Relaxed structures from a DFT study of Al(CH3)3I adsorbed on Al-terminated Al3Ta(110)

They can include metastable forms and reference structures, such as a clean host or a free molecule. Learned potentials proposed many of the starting structures, and made any amorphous part.

A slab (Al67C3H9ITa18), relaxed in rev-vdW-DF2 with the first 48 atoms held:
98
Lattice="10.8783 0 0 -2.7196 12.8247 0 0 0 27.5" pbc="T T F"
Al 1.36 2.138 6
Al 4.079 2.138 6
Al 6.799 2.138 6
Al 9.518 2.138 6
Al -1.36 6.412 6
Al 1.36 6.412 6
Al 4.079 6.412 6
Al 6.799 6.412 6
Al -1.36 10.687 6
Al 1.36 10.687 6
Al 4.079 10.687 6
Al 6.799 10.687 6
Al 0 0 7.36
Ta 2.72 0 7.36
Al 5.439 0 7.36
Ta 8.159 0 7.36
Ta 0 4.275 7.36
Al 2.72 4.275 7.36
Ta 5.439 4.275 7.36
Al 8.159 4.275 7.36
Al 0 8.55 7.36
Ta 2.72 8.55 7.36
Al 5.439 8.55 7.36
Ta 8.159 8.55 7.36
Al 1.36 2.138 8.72
Al 4.079 2.138 8.72
Al 6.799 2.138 8.72
Al 9.518 2.138 8.72
Al -1.36 6.412 8.72
Al 1.36 6.412 8.72
Al 4.079 6.412 8.72
Al 6.799 6.412 8.72
Al -1.36 10.687 8.72
Al 1.36 10.687 8.72
Al 4.079 10.687 8.72
Al 6.799 10.687 8.72
Ta 0 0 10.079
Al 2.72 0 10.079
Ta 5.439 0 10.079
Al 8.159 0 10.079
Al 0 4.275 10.079
Ta 2.72 4.275 10.079
Al 5.439 4.275 10.079
Ta 8.159 4.275 10.079
Ta 0 8.55 10.079
Al 2.72 8.55 10.079
Ta 5.439 8.55 10.079
Al 8.159 8.55 10.079
Al 1.358 2.136 11.417
Al 4.077 2.135 11.417
Al 6.802 2.135 11.416
Al 9.52 2.135 11.415
Al -1.36 6.41 11.408
Al 1.361 6.41 11.416
Al 4.08 6.414 11.409
Al 6.799 6.414 11.412
Al -1.359 10.688 11.417
Al 1.361 10.684 11.413
Al 4.079 10.686 11.415
Al 6.799 10.689 11.415
Ta 2.724 0.003 12.783
Ta 8.158 0.004 12.785
Ta -0.003 4.26 12.751
Ta 5.441 4.279 12.789
Ta 2.722 8.542 12.793
Ta 8.159 8.55 12.797
Al 0.003 0.029 12.986
Al 5.44 0 13.001
Al 2.714 4.268 13.01
Al 8.161 4.266 13.003
Al 0.003 8.541 13.019
Al 5.441 8.553 13
Al -1.345 6.387 14.039
Al 4.077 6.411 14.045
Al 1.371 2.143 14.129
Al 4.086 2.13 14.057
Al 6.797 2.132 14.06
Al 9.514 2.147 14.116
Al 1.354 6.383 14.076
Al 6.807 6.409 14.053
Al -1.357 10.697 14.057
Al 1.358 10.69 14.051
Al 4.08 10.689 14.052
Al 6.802 10.696 14.057
H 1.651 4.87 16.115
H 8.766 4.666 16.253
I 0.089 1.772 16.691
H 0.964 6.436 16.682
C 1.337 5.445 17.006
C 8.901 4.875 17.33
H 8.668 5.944 17.486
H 2.234 5.614 17.623
H 8.135 4.295 17.87
Al -0.136 4.456 17.934
C 0.19 3.874 19.785
H 1.184 3.419 19.916
H -0.559 3.149 20.141
H 0.145 4.742 20.467

A slab (Al67C3H9ITa18), relaxed in rev-vdW-DF2 with the first 48 atoms held:
98
Lattice="10.8783 0 0 -2.7196 12.8247 0 0 0 27.5" pbc="T T F"
Al 1.36 2.138 6
Al 4.079 2.138 6
Al 6.799 2.138 6
Al 9.518 2.138 6
Al -1.36 6.412 6
Al 1.36 6.412 6
Al 4.079 6.412 6
Al 6.799 6.412 6
Al -1.36 10.687 6
Al 1.36 10.687 6
Al 4.079 10.687 6
Al 6.799 10.687 6
Al 0 0 7.36
Ta 2.72 0 7.36
Al 5.439 0 7.36
Ta 8.159 0 7.36
Ta 0 4.275 7.36
Al 2.72 4.275 7.36
Ta 5.439 4.275 7.36
Al 8.159 4.275 7.36
Al 0 8.55 7.36
Ta 2.72 8.55 7.36
Al 5.439 8.55 7.36
Ta 8.159 8.55 7.36
Al 1.36 2.138 8.72
Al 4.079 2.138 8.72
Al 6.799 2.138 8.72
Al 9.518 2.138 8.72
Al -1.36 6.412 8.72
Al 1.36 6.412 8.72
Al 4.079 6.412 8.72
Al 6.799 6.412 8.72
Al -1.36 10.687 8.72
Al 1.36 10.687 8.72
Al 4.079 10.687 8.72
Al 6.799 10.687 8.72
Ta 0 0 10.079
Al 2.72 0 10.079
Ta 5.439 0 10.079
Al 8.159 0 10.079
Al 0 4.275 10.079
Ta 2.72 4.275 10.079
Al 5.439 4.275 10.079
Ta 8.159 4.275 10.079
Ta 0 8.55 10.079
Al 2.72 8.55 10.079
Ta 5.439 8.55 10.079
Al 8.159 8.55 10.079
Al 1.361 2.134 11.415
Al 4.081 2.135 11.414
Al 6.801 2.14 11.414
Al 9.519 2.141 11.417
Al -1.36 6.413 11.442
Al 1.358 6.409 11.402
Al 4.079 6.41 11.411
Al 6.8 6.413 11.401
Al -1.359 10.684 11.429
Al 1.357 10.688 11.405
Al 4.079 10.69 11.412
Al 6.799 10.688 11.403
Ta 8.16 0.003 12.792
Ta 0.01 4.286 12.781
Ta 5.441 4.276 12.789
Ta 2.715 8.548 12.787
Ta 8.145 8.547 12.759
Ta 0.005 12.812 12.795
Al 5.444 0.003 12.996
Al 2.726 4.268 12.995
Al 8.17 4.307 13.02
Al -0.018 8.534 13.011
Al 5.431 8.55 12.985
Al -2.715 12.812 13.027
Al 1.368 6.398 14.034
Al 6.791 6.438 14.029
Al 1.367 10.69 14.032
Al 6.799 10.662 14.025
Al 1.356 2.145 14.055
Al 4.077 2.132 14.053
Al 6.805 2.143 14.053
Al 9.527 2.15 14.057
Al 4.082 6.415 14.055
Al -1.36 10.669 14.134
Al 4.085 10.684 14.054
Al 9.51 6.422 14.211
H -1.215 9.394 15.874
H 6.474 8.435 16.346
H -2.032 10.908 16.525
C -1.371 10.052 16.752
I -1.262 6.311 16.946
H -0.401 10.41 17.123
C 6.596 8.579 17.434
H 6.028 9.488 17.703
H 6.105 7.732 17.94
Al 8.498 8.76 17.947
C -1.803 8.65 19.823
H -0.709 8.578 19.924
H 8.636 7.784 20.342
H 8.759 9.551 20.376

A slab (Al67C3H9ITa18), relaxed in rev-vdW-DF2 with the first 48 atoms held:
98
Lattice="10.8783 0 0 -2.7196 12.8247 0 0 0 27.5" pbc="T T F"
Al 1.36 2.138 6
Al 4.079 2.138 6
Al 6.799 2.138 6
Al 9.518 2.138 6
Al -1.36 6.412 6
Al 1.36 6.412 6
Al 4.079 6.412 6
Al 6.799 6.412 6
Al -1.36 10.687 6
Al 1.36 10.687 6
Al 4.079 10.687 6
Al 6.799 10.687 6
Al 0 0 7.36
Ta 2.72 0 7.36
Al 5.439 0 7.36
Ta 8.159 0 7.36
Ta 0 4.275 7.36
Al 2.72 4.275 7.36
Ta 5.439 4.275 7.36
Al 8.159 4.275 7.36
Al 0 8.55 7.36
Ta 2.72 8.55 7.36
Al 5.439 8.55 7.36
Ta 8.159 8.55 7.36
Al 1.36 2.138 8.72
Al 4.079 2.138 8.72
Al 6.799 2.138 8.72
Al 9.518 2.138 8.72
Al -1.36 6.412 8.72
Al 1.36 6.412 8.72
Al 4.079 6.412 8.72
Al 6.799 6.412 8.72
Al -1.36 10.687 8.72
Al 1.36 10.687 8.72
Al 4.079 10.687 8.72
Al 6.799 10.687 8.72
Ta 0 0 10.079
Al 2.72 0 10.079
Ta 5.439 0 10.079
Al 8.159 0 10.079
Al 0 4.275 10.079
Ta 2.72 4.275 10.079
Al 5.439 4.275 10.079
Ta 8.159 4.275 10.079
Ta 0 8.55 10.079
Al 2.72 8.55 10.079
Ta 5.439 8.55 10.079
Al 8.159 8.55 10.079
Al 1.357 2.139 11.404
Al 4.079 2.14 11.412
Al 6.799 2.138 11.403
Al 9.519 2.134 11.429
Al -1.359 6.409 11.415
Al 1.361 6.41 11.414
Al 4.082 6.415 11.414
Al 6.8 6.416 11.417
Al -1.362 10.684 11.402
Al 1.36 10.685 11.412
Al 4.08 10.688 11.402
Al 6.799 10.688 11.442
Ta 0.005 4.262 12.795
Ta 5.441 4.278 12.792
Ta 2.722 8.551 12.789
Ta 8.168 8.562 12.781
Ta -0.004 12.823 12.787
Ta 5.425 12.822 12.76
Al 5.431 0.001 12.985
Al 2.725 4.279 12.996
Al 8.164 4.262 13.027
Al 0.006 8.543 12.995
Al 5.451 8.582 13.021
Al 8.141 12.809 13.009
Al 1.369 2.141 14.03
Al 6.8 2.112 14.025
Al -1.351 10.673 14.033
Al 4.072 10.714 14.03
Al 4.086 2.134 14.054
Al 9.52 2.12 14.136
Al 1.358 6.407 14.053
Al 4.086 6.418 14.053
Al 6.808 6.425 14.057
Al 9.515 6.42 14.055
Al 1.363 10.69 14.055
Al 6.791 10.698 14.212
H 9.677 0.847 15.866
H 3.773 12.729 16.38
H 8.86 2.369 16.507
C 9.53 1.52 16.734
I 6.91 10.602 16.949
H -0.377 1.886 17.092
C 6.628 0.061 17.465
H 6.068 0.976 17.73
Al 8.536 0.237 17.953
H 3.418 12.047 17.986
C 9.148 0.138 19.819
H 10.244 0.063 19.898
H 8.845 1.044 20.371
H 5.997 12.101 20.353

A slab (Al67C3H9ITa18), relaxed in rev-vdW-DF2 with the first 48 atoms held:
98
Lattice="10.8783 0 0 -2.7196 12.8247 0 0 0 27.5" pbc="T T F"
Al 1.36 2.138 6
Al 4.079 2.138 6
Al 6.799 2.138 6
Al 9.518 2.138 6
Al -1.36 6.412 6
Al 1.36 6.412 6
Al 4.079 6.412 6
Al 6.799 6.412 6
Al -1.36 10.687 6
Al 1.36 10.687 6
Al 4.079 10.687 6
Al 6.799 10.687 6
Al 0 0 7.36
Ta 2.72 0 7.36
Al 5.439 0 7.36
Ta 8.159 0 7.36
Ta 0 4.275 7.36
Al 2.72 4.275 7.36
Ta 5.439 4.275 7.36
Al 8.159 4.275 7.36
Al 0 8.55 7.36
Ta 2.72 8.55 7.36
Al 5.439 8.55 7.36
Ta 8.159 8.55 7.36
Al 1.36 2.138 8.72
Al 4.079 2.138 8.72
Al 6.799 2.138 8.72
Al 9.518 2.138 8.72
Al -1.36 6.412 8.72
Al 1.36 6.412 8.72
Al 4.079 6.412 8.72
Al 6.799 6.412 8.72
Al -1.36 10.687 8.72
Al 1.36 10.687 8.72
Al 4.079 10.687 8.72
Al 6.799 10.687 8.72
Ta 0 0 10.079
Al 2.72 0 10.079
Ta 5.439 0 10.079
Al 8.159 0 10.079
Al 0 4.275 10.079
Ta 2.72 4.275 10.079
Al 5.439 4.275 10.079
Ta 8.159 4.275 10.079
Ta 0 8.55 10.079
Al 2.72 8.55 10.079
Ta 5.439 8.55 10.079
Al 8.159 8.55 10.079
Al 1.359 2.135 11.407
Al 4.08 2.135 11.416
Al 6.799 2.139 11.41
Al 9.518 2.139 11.412
Al -1.36 6.414 11.415
Al 1.36 6.413 11.417
Al 4.08 6.409 11.413
Al 6.798 6.411 11.415
Al -1.359 10.685 11.416
Al 1.358 10.686 11.416
Al 4.077 10.685 11.417
Al 6.802 10.685 11.416
Ta 8.16 0.004 12.789
Ta 0 4.275 12.797
Ta 5.441 4.268 12.793
Ta 2.723 8.553 12.784
Ta 8.158 8.553 12.784
Ta -0.003 12.809 12.752
Al 2.722 4.267 13.018
Al 8.16 4.278 13.001
Al 5.44 8.55 13.001
Al 0.002 8.579 12.985
Al -2.717 12.815 13.003
Al 2.714 12.818 13.011
Al 1.374 2.112 14.038
Al 6.795 2.135 14.047
Al 4.072 2.109 14.075
Al 9.525 2.133 14.053
Al -1.357 6.421 14.057
Al 1.362 6.422 14.057
Al 4.077 6.415 14.051
Al 6.799 6.415 14.051
Al -1.365 10.695 14.118
Al 1.37 10.693 14.127
Al 4.086 10.68 14.058
Al 6.796 10.681 14.06
H 4.323 0.602 16.142
H 0.566 0.363 16.22
H 3.639 2.161 16.726
I 0.067 10.311 16.686
C 4 1.162 17.039
C 0.68 0.568 17.3
H 0.436 1.635 17.457
H 4.89 1.314 17.671
H 8.07 12.804 17.826
Al 2.515 0.164 17.935
C 0.083 12.397 19.791
H 1.08 11.955 19.944
H -0.664 11.659 20.121
H 2.727 0.434 20.477

A slab (Al67C3H9ITa18), relaxed in rev-vdW-DF2 with the first 48 atoms held:
98
Lattice="10.8783 0 0 -2.7196 12.8247 0 0 0 27.5" pbc="T T F"
Al 1.36 2.138 6
Al 4.079 2.138 6
Al 6.799 2.138 6
Al 9.518 2.138 6
Al -1.36 6.412 6
Al 1.36 6.412 6
Al 4.079 6.412 6
Al 6.799 6.412 6
Al -1.36 10.687 6
Al 1.36 10.687 6
Al 4.079 10.687 6
Al 6.799 10.687 6
Al 0 0 7.36
Ta 2.72 0 7.36
Al 5.439 0 7.36
Ta 8.159 0 7.36
Ta 0 4.275 7.36
Al 2.72 4.275 7.36
Ta 5.439 4.275 7.36
Al 8.159 4.275 7.36
Al 0 8.55 7.36
Ta 2.72 8.55 7.36
Al 5.439 8.55 7.36
Ta 8.159 8.55 7.36
Al 1.36 2.138 8.72
Al 4.079 2.138 8.72
Al 6.799 2.138 8.72
Al 9.518 2.138 8.72
Al -1.36 6.412 8.72
Al 1.36 6.412 8.72
Al 4.079 6.412 8.72
Al 6.799 6.412 8.72
Al -1.36 10.687 8.72
Al 1.36 10.687 8.72
Al 4.079 10.687 8.72
Al 6.799 10.687 8.72
Ta 0 0 10.079
Al 2.72 0 10.079
Ta 5.439 0 10.079
Al 8.159 0 10.079
Al 0 4.275 10.079
Ta 2.72 4.275 10.079
Al 5.439 4.275 10.079
Ta 8.159 4.275 10.079
Ta 0 8.55 10.079
Al 2.72 8.55 10.079
Ta 5.439 8.55 10.079
Al 8.159 8.55 10.079
Al 1.362 2.138 11.416
Al 4.078 2.14 11.415
Al 6.797 2.138 11.414
Al 9.521 2.137 11.416
Al -1.361 6.415 11.41
Al 1.361 6.413 11.4
Al 4.079 6.41 11.424
Al 6.799 6.412 11.409
Al -1.362 10.692 11.414
Al 1.361 10.69 11.415
Al 4.08 10.683 11.415
Al 6.798 10.686 11.413
Ta 2.72 0.021 12.767
Ta -0.001 4.274 12.781
Ta 5.446 4.274 12.774
Ta 2.718 8.535 12.796
Ta 8.157 8.552 12.789
Ta 5.439 12.82 12.791
Al 0.003 0.012 13.013
Al 5.437 0.006 13.014
Al 2.725 4.263 12.987
Al 8.162 4.273 12.993
Al 5.438 8.537 13.018
Al -0.005 8.561 13.002
Al 1.343 6.416 14.019
Al 6.806 6.398 14.038
Al 9.517 6.408 14.048
Al 1.351 2.14 14.121
Al 4.094 2.139 14.114
Al 9.512 2.148 14.056
Al 6.803 2.152 14.052
Al 4.09 6.403 14.122
Al -1.347 10.707 14.054
Al 1.352 10.697 14.055
Al 4.071 10.681 14.053
Al 6.804 10.688 14.051
H 3.744 5.229 15.897
H 3.429 6.891 16.607
I 2.704 2.265 16.732
H 0.394 5.165 16.814
C 3.838 5.885 16.788
H 4.899 5.943 17.069
C 0.727 5.279 17.86
Al 2.648 4.886 18.077
H 0.502 6.318 18.16
H 0.095 4.62 18.476
H 4.455 3.931 19.673
C 3.446 4.356 19.794
H 2.834 3.616 20.331
H 3.545 5.234 20.455
